Relaxed structures from a DFT study of the midpoint of the slip by 1/6[11-2] on (111) in a random fcc Au0.917Pd0.083 alloy

They can include metastable forms and reference structures, such as a clean host or a free molecule. Learned potentials proposed many of the starting structures, and made any amorphous part.

The alloy (Au66Pd6), relaxed in r2SCAN with the slip held at 50% of its length:
72
Lattice="8.7087 -5.028 0 0 10.056 0 -0.7257 0.419 14.3159" pbc="T T T"
Au 6.55 -3.777 1.3
Au 5.098 -1.255 1.326
Au 7.977 -1.254 1.303
Au 2.16 -1.244 1.321
Au 0.711 1.252 1.318
Au 3.633 1.265 1.328
Au 2.164 3.785 1.327
Au 5.1 3.778 1.316
Pd 7.984 3.781 1.322
Au 0.691 6.322 1.344
Au 3.62 6.29 1.317
Au 6.556 1.292 1.353
Au 5.093 -2.933 3.703
Au 7.977 -2.926 3.702
Au 3.636 -0.422 3.703
Au 6.56 -0.384 3.732
Au 2.164 2.096 3.704
Au 5.096 2.093 3.71
Pd 7.985 2.1 3.71
Au 0.7 4.647 3.721
Au 3.628 4.609 3.701
Au 6.555 4.58 3.677
Au 2.167 7.126 3.709
Au 0.702 9.607 3.682
Au 3.643 -2.095 6.093
Au 6.535 -2.07 6.098
Au 2.165 0.409 6.064
Au 5.096 0.401 6.098
Pd 7.988 0.416 6.086
Au 3.628 2.922 6.08
Au 6.557 2.892 6.055
Au 0.71 2.955 6.079
Au 2.167 5.442 6.083
Au 5.092 5.434 6.065
Au 7.98 5.442 6.07
Au 0.707 7.924 6.058
Au 6.525 -3.749 8.448
Au 3.635 1.232 8.446
Au 6.53 1.227 8.433
Au 0.721 1.256 8.444
Au 5.088 3.762 8.438
Au 7.984 3.762 8.441
Au 0.718 6.264 8.444
Au 3.645 6.298 8.448
Au 2.19 8.786 8.439
Pd 5.081 -1.26 8.455
Au 7.973 -1.244 8.453
Au 2.172 3.772 8.463
Au 5.088 -2.918 10.818
Au 7.984 -2.912 10.833
Au 3.636 -0.426 10.802
Au 6.54 -0.438 10.818
Au 2.167 2.112 10.818
Au 5.087 2.09 10.82
Au 7.988 2.067 10.816
Pd 0.721 4.604 10.808
Au 3.611 4.615 10.815
Au 6.533 4.606 10.817
Au 2.159 7.105 10.818
Au 0.722 9.636 10.819
Au 7.964 -4.591 13.212
Au 3.648 -2.094 13.194
Pd 6.531 -2.096 13.191
Au 2.182 0.425 13.191
Au 5.105 0.404 13.206
Au 7.983 0.4 13.178
Au 0.701 2.949 13.185
Au 3.632 2.934 13.195
Au 6.538 2.941 13.22
Au 2.157 5.443 13.178
Au 5.088 5.464 13.19
Au 0.715 7.97 13.21

The alloy (Au66Pd6), relaxed in r2SCAN with the slip held at 50% of its length:
72
Lattice="8.7087 -5.028 0 0 10.056 0 0 -0.838 14.3163" pbc="T T T"
Au 7.262 -4.185 1.22
Au 2.891 -1.667 1.237
Au 5.824 -1.68 1.235
Au 8.696 -1.664 1.236
Au 1.445 0.828 1.234
Au 4.365 0.843 1.245
Au 2.888 3.358 1.245
Au 5.823 3.366 1.237
Au 4.342 5.868 1.24
Pd 0.001 8.397 1.232
Au 7.282 0.873 1.268
Au 1.425 5.899 1.267
Au 8.703 -4.198 3.675
Au 4.363 -1.674 3.683
Au 7.283 -1.64 3.71
Au 2.892 0.84 3.684
Au 5.821 0.837 3.693
Au 4.351 3.35 3.684
Au 7.278 3.325 3.658
Au 1.425 3.393 3.703
Pd 0.004 5.867 3.697
Au 2.895 5.872 3.692
Au 5.817 5.867 3.684
Au 1.432 8.353 3.659
Au 7.282 1.637 6.045
Au 1.434 6.669 6.049
Au 7.263 -3.329 6.083
Au 5.825 -0.856 6.085
Au 2.892 -0.848 6.056
Au 1.434 1.696 6.064
Au 4.352 1.666 6.071
Pd 0.004 4.187 6.077
Au 2.891 4.187 6.073
Au 5.815 4.177 6.057
Au 8.706 4.182 6.059
Au 4.371 6.705 6.081
Pd 5.809 -2.518 8.445
Au 8.7 -2.502 8.444
Au 1.447 -0.001 8.435
Au 4.363 -0.025 8.437
Au 7.256 -0.03 8.426
Au 5.811 2.505 8.43
Au 1.443 5.006 8.436
Au 4.37 5.041 8.44
Au 7.25 5.051 8.437
Au 0.001 7.533 8.434
Au 2.917 7.529 8.43
Au 2.895 2.515 8.454
Au 4.363 -1.683 10.79
Au 7.266 -1.695 10.805
Au 5.812 0.834 10.811
Au 0 0.857 10.823
Au 2.892 0.856 10.807
Pd 1.446 3.349 10.802
Au 4.335 3.357 10.806
Au 7.256 3.351 10.802
Au 0.007 5.837 10.807
Au 2.885 5.847 10.807
Au 5.814 5.882 10.807
Au 1.45 8.378 10.807
Pd 7.257 -3.353 13.173
Au 5.83 -0.855 13.184
Au 8.703 -0.861 13.164
Au 2.912 -0.831 13.169
Au 1.426 1.689 13.166
Au 4.358 1.681 13.182
Au 7.27 1.683 13.194
Au 2.877 4.189 13.168
Au 5.807 4.214 13.17
Au 8.699 4.2 13.189
Au 1.442 6.713 13.196
Au 4.371 6.707 13.175

The alloy (Au66Pd6), relaxed in r2SCAN with the slip held at 50% of its length:
72
Lattice="8.7087 -5.028 0 0 10.056 0 0.7257 0.419 14.3191" pbc="T T T"
Au 5.825 -1.674 1.213
Au 8.698 -1.673 1.204
Au 1.445 0.827 1.219
Au 4.367 0.845 1.227
Au 7.286 0.877 1.244
Au 2.888 3.36 1.223
Au 5.824 3.366 1.22
Pd 8.708 3.368 1.212
Au 1.419 5.901 1.241
Au 4.339 5.871 1.218
Au 7.264 5.867 1.205
Au 2.888 8.386 1.219
Au 8.707 -3.34 3.604
Au 4.357 -0.843 3.6
Au 7.284 -0.806 3.615
Au 2.896 1.674 3.604
Au 5.833 1.681 3.616
Pd 8.714 1.684 3.602
Au 1.432 4.225 3.62
Au 4.356 4.187 3.603
Au 7.283 4.169 3.575
Au 2.878 6.696 3.612
Au 5.808 6.707 3.596
Au 1.423 9.188 3.58
Au 0.725 0.41 6.042
Au 3.623 0.41 6.044
Au 7.996 2.892 6.017
Au 2.165 2.951 6.048
Au 6.538 5.433 6.033
Au 2.154 7.929 6.039
Au 5.101 -2.092 6.064
Au 7.99 -2.076 6.068
Au 6.56 0.406 6.063
Au 5.077 2.925 6.057
Pd 0.728 5.44 6.052
Au 3.612 5.442 6.053
Au 7.975 -3.749 8.427
Au 3.642 -1.271 8.42
Pd 6.535 -1.259 8.438
Au 5.091 1.23 8.426
Au 7.984 1.228 8.413
Au 2.173 1.255 8.428
Au 0.717 3.781 8.433
Au 3.622 3.772 8.445
Au 6.538 3.764 8.421
Au 2.167 6.262 8.426
Au 5.094 6.299 8.427
Au 0.722 8.791 8.423
Au 6.539 -2.917 10.798
Au 2.175 -0.421 10.8
Au 5.088 -0.425 10.782
Au 7.992 -0.439 10.797
Au 0.725 2.114 10.814
Au 3.62 2.113 10.8
Au 6.539 2.091 10.803
Pd 2.171 4.604 10.792
Au 5.06 4.615 10.799
Au 7.983 4.608 10.798
Au 0.732 7.095 10.799
Au 3.611 7.104 10.8
Au 5.096 -2.091 13.165
Pd 7.98 -2.1 13.165
Au 0.717 0.432 13.178
Au 3.639 0.427 13.161
Au 6.557 0.403 13.173
Au 2.154 2.943 13.153
Au 5.086 2.939 13.174
Au 7.997 2.941 13.186
Au 0.72 5.423 13.151
Au 3.601 5.446 13.157
Au 6.531 5.472 13.159
Au 2.166 7.971 13.186

The alloy (Au66Pd6), relaxed in r2SCAN with the slip held at 50% of its length:
72
Lattice="8.7087 -5.028 0 0 10.056 0 -0.7257 0.419 14.3179" pbc="T T T"
Au 7.264 -4.19 1.196
Au 2.89 -1.668 1.207
Au 5.826 -1.674 1.204
Au 1.443 0.827 1.208
Au 4.365 0.843 1.212
Au 7.286 0.875 1.233
Au -0.012 3.355 1.194
Au 2.886 3.362 1.216
Au 5.823 3.365 1.208
Au 1.422 5.902 1.231
Au 4.341 5.871 1.208
Pd 0 8.396 1.206
Au 5.814 -3.35 3.582
Au 4.363 -0.842 3.584
Au 7.282 -0.8 3.606
Au -0.005 1.684 3.584
Au 2.893 1.674 3.583
Au 5.824 1.676 3.588
Au 1.423 4.226 3.602
Au 4.353 4.19 3.585
Au 7.282 4.162 3.558
Pd 0.003 6.709 3.58
Au 2.892 6.704 3.591
Au 1.43 9.187 3.561
Au 7.288 2.473 5.942
Au 1.429 7.505 5.943
Au 4.358 -2.512 5.988
Au 7.261 -2.493 5.973
Au 2.901 -0.013 5.956
Au 5.817 -0.017 5.989
Au 1.438 2.534 5.966
Au 4.36 2.507 5.964
Pd -0.002 5.024 5.971
Au 2.887 5.025 5.978
Au 5.819 5.017 5.956
Au 0.004 10.05 5.955
Au 6.521 -3.75 8.408
Pd 5.091 -1.26 8.418
Au 7.979 -1.249 8.41
Au 0.719 1.248 8.407
Au 3.64 1.233 8.405
Au 6.53 1.235 8.404
Au 2.158 3.775 8.423
Au 5.075 3.769 8.409
Au 7.982 3.759 8.402
Au 0.726 6.262 8.402
Au 3.643 6.302 8.42
Au 2.2 8.781 8.395
Au 5.089 -2.916 10.79
Au 7.982 -2.915 10.804
Au 3.638 -0.425 10.768
Au 6.543 -0.44 10.788
Au 2.167 2.113 10.784
Au 5.087 2.09 10.793
Au 7.992 2.067 10.789
Pd 0.717 4.606 10.783
Au 3.605 4.613 10.789
Au 6.532 4.607 10.787
Au 2.159 7.107 10.791
Au 0.725 9.634 10.786
Au 2.187 0.427 13.149
Au 7.978 0.395 13.144
Au 0.704 2.943 13.142
Au 2.15 5.447 13.149
Au 7.974 -4.597 13.169
Au 3.645 -2.09 13.157
Pd 6.529 -2.1 13.157
Au 5.105 0.402 13.164
Au 3.632 2.939 13.164
Au 6.545 2.94 13.177
Au 5.08 5.471 13.151
Au 0.713 7.972 13.179

The alloy (Au66Pd6), relaxed in r2SCAN with the slip held at 50% of its length:
72
Lattice="8.7087 -5.028 0 0 10.056 0 0 -0.838 14.3186" pbc="T T T"
Au 7.264 -4.191 1.188
Au 2.889 -1.668 1.197
Au 5.825 -1.673 1.197
Au 8.697 -1.673 1.188
Au 1.443 0.827 1.2
Au 4.365 0.844 1.202
Au 7.286 0.875 1.225
Au 2.887 3.362 1.207
Au 5.823 3.365 1.197
Au 1.422 5.903 1.223
Au 4.342 5.871 1.199
Pd 0 8.394 1.194
Au 7.283 4.161 3.546
Au 5.817 -3.35 3.573
Au 8.705 -3.346 3.574
Au 1.428 -0.869 3.551
Au 4.36 -0.84 3.572
Au 7.283 -0.803 3.597
Au 2.892 1.677 3.574
Au 5.821 1.674 3.577
Au 1.424 4.226 3.589
Au 4.354 4.189 3.573
Pd 0.002 6.71 3.571
Au 2.893 6.707 3.579
Au 8.707 -5.032 5.941
Au 2.889 -0.009 5.936
Au 7.283 2.473 5.922
Pd 0.003 5.026 5.948
Au 5.819 5.015 5.936
Au 1.432 7.504 5.925
Au 4.367 -2.516 5.963
Au 7.261 -2.488 5.964
Au 5.822 -0.019 5.966
Au 1.437 2.538 5.951
Au 4.356 2.502 5.95
Au 2.893 5.021 5.954
Au 7.25 -4.164 8.328
Au 2.913 -1.685 8.315
Pd 5.806 -1.682 8.33
Au 8.698 -1.665 8.334
Au 1.447 0.847 8.332
Au 4.364 0.807 8.328
Au 7.26 0.804 8.312
Au 2.901 3.343 8.349
Au 5.815 3.343 8.318
Au 1.442 5.847 8.316
Au 4.366 5.876 8.331
Au 0 8.377 8.316
Au 4.357 -1.672 10.746
Au 8.705 -4.165 10.788
Au 7.267 -1.695 10.768
Au 5.813 0.824 10.767
Au 2.892 0.861 10.768
Pd 1.45 3.347 10.77
Au 7.257 3.345 10.769
Au 4.339 3.355 10.772
Au 0.008 5.832 10.769
Au 2.888 5.849 10.769
Au 5.814 5.883 10.778
Au 1.446 8.377 10.767
Au 8.704 -0.863 13.135
Au 2.91 -0.83 13.139
Au 1.43 1.686 13.136
Au 2.878 4.191 13.139
Au 5.807 4.216 13.14
Au 4.369 6.711 13.146
Pd 7.255 -3.358 13.155
Au 5.831 -0.856 13.152
Au 4.36 1.681 13.151
Au 7.271 1.681 13.164
Au 8.699 4.203 13.157
Au 1.439 6.715 13.166

The alloy (Au66Pd6), relaxed in r2SCAN with the slip held at 50% of its length:
72
Lattice="8.7087 -5.028 0 0 10.056 0 0.7257 0.419 14.3207" pbc="T T T"
Au 5.826 -1.673 1.187
Au 8.699 -1.672 1.173
Au 1.444 0.827 1.188
Au 4.364 0.845 1.19
Au 7.286 0.876 1.215
Au 2.884 3.36 1.193
Au 5.823 3.364 1.185
Pd 8.71 3.366 1.19
Au 1.419 5.902 1.212
Au 4.342 5.872 1.189
Au 7.264 5.865 1.176
Au 2.89 8.388 1.187
Au 7.281 4.161 3.537
Au 1.428 9.187 3.542
Au 8.705 -3.345 3.564
Au 4.361 -0.84 3.564
Au 7.284 -0.803 3.588
Au 2.892 1.678 3.562
Au 5.822 1.674 3.569
Pd 8.712 1.68 3.566
Au 1.424 4.226 3.582
Au 4.354 4.19 3.563
Au 2.892 6.707 3.571
Au 5.817 6.706 3.566
Au 2.89 -0.01 5.922
Pd 8.712 -0.003 5.944
Au 1.436 2.536 5.939
Au 4.354 2.503 5.937
Au 7.283 2.473 5.912
Au 2.892 5.024 5.943
Au 5.819 5.014 5.924
Au 8.705 5.022 5.928
Au 1.432 7.505 5.917
Au 7.263 -2.489 5.956
Au 5.823 -0.018 5.954
Au 4.368 7.542 5.951
Pd 5.808 -1.68 8.31
Au 8.697 -1.664 8.318
Au 1.446 0.835 8.306
Au 4.363 0.812 8.304
Au 7.255 0.807 8.294
Au 5.812 3.344 8.299
Au 8.709 3.345 8.302
Au 2.897 3.353 8.322
Au 1.442 5.845 8.304
Au 4.371 5.879 8.309
Au 7.254 5.889 8.311
Au 2.916 8.367 8.3
Au 8.726 -3.325 10.715
Au 7.275 -0.851 10.696
Au 4.366 -0.85 10.666
Au 2.895 1.685 10.679
Au 5.806 1.672 10.689
Au 8.707 1.652 10.683
Pd 1.443 4.187 10.677
Au 4.329 4.192 10.688
Au 7.255 4.19 10.686
Au 2.88 6.684 10.688
Au 5.815 6.721 10.678
Au 1.448 9.212 10.692
Au 5.102 -2.084 13.13
Pd 7.982 -2.097 13.136
Au 0.718 0.425 13.145
Au 3.638 0.426 13.119
Au 6.559 0.411 13.14
Au 2.141 2.933 13.103
Au 5.081 2.942 13.133
Au 8.001 2.943 13.147
Au 0.711 5.417 13.108
Au 3.606 5.449 13.133
Au 6.534 5.472 13.123
Au 2.168 7.968 13.151
